Relaxed point defects in Mg5Hg3 (P63/mcm)

Each is one defect in a periodic cell, named by the atoms that it adds and removes. Nearby atoms may have rearranged, and its site needn't be the most stable one. Unless it was free, the lattice is the bulk crystal's, which may come from another functional.

One interstitial H atom (HHg12Mg20), relaxed in r2SCAN with the lattice free:
33
Lattice="4.1522 7.1918 0 4.1522 -7.1918 0 0 0 -11.5597" pbc="T T T"
Mg 4.159 -2.404 -11.531
Mg 4.159 2.391 -11.531
Mg 3.04 -5.26 -10.129
Hg 1.573 -2.72 -10.064
Mg 2.244 -0.007 -10.129
Hg 5.178 -0.007 -10.064
Hg 1.573 2.706 -10.064
Mg 3.04 5.247 -10.129
Mg 4.159 -2.404 -8.653
Mg 4.159 2.391 -8.653
Hg 2.505 -4.334 -7.202
Mg 0.992 -1.714 -7.202
H 0.006 -0.007 -7.202
Hg 3.314 -0.007 -7.202
Mg 6.339 -0.007 -7.202
Mg 0.992 1.701 -7.202
Hg 2.505 4.321 -7.202
Mg 4.159 -2.404 -5.751
Mg 4.159 2.391 -5.751
Mg 3.04 -5.26 -4.275
Hg 1.573 -2.72 -4.34
Mg 2.244 -0.007 -4.275
Hg 5.178 -0.007 -4.34
Hg 1.573 2.706 -4.34
Mg 3.04 5.247 -4.275
Mg 4.159 -2.404 -2.873
Mg 4.159 2.391 -2.873
Hg 2.568 -4.444 -1.422
Mg 1.105 -1.909 -1.422
Hg 3.187 -0.007 -1.422
Mg 6.114 -0.007 -1.422
Mg 1.105 1.896 -1.422
Hg 2.568 4.431 -1.422
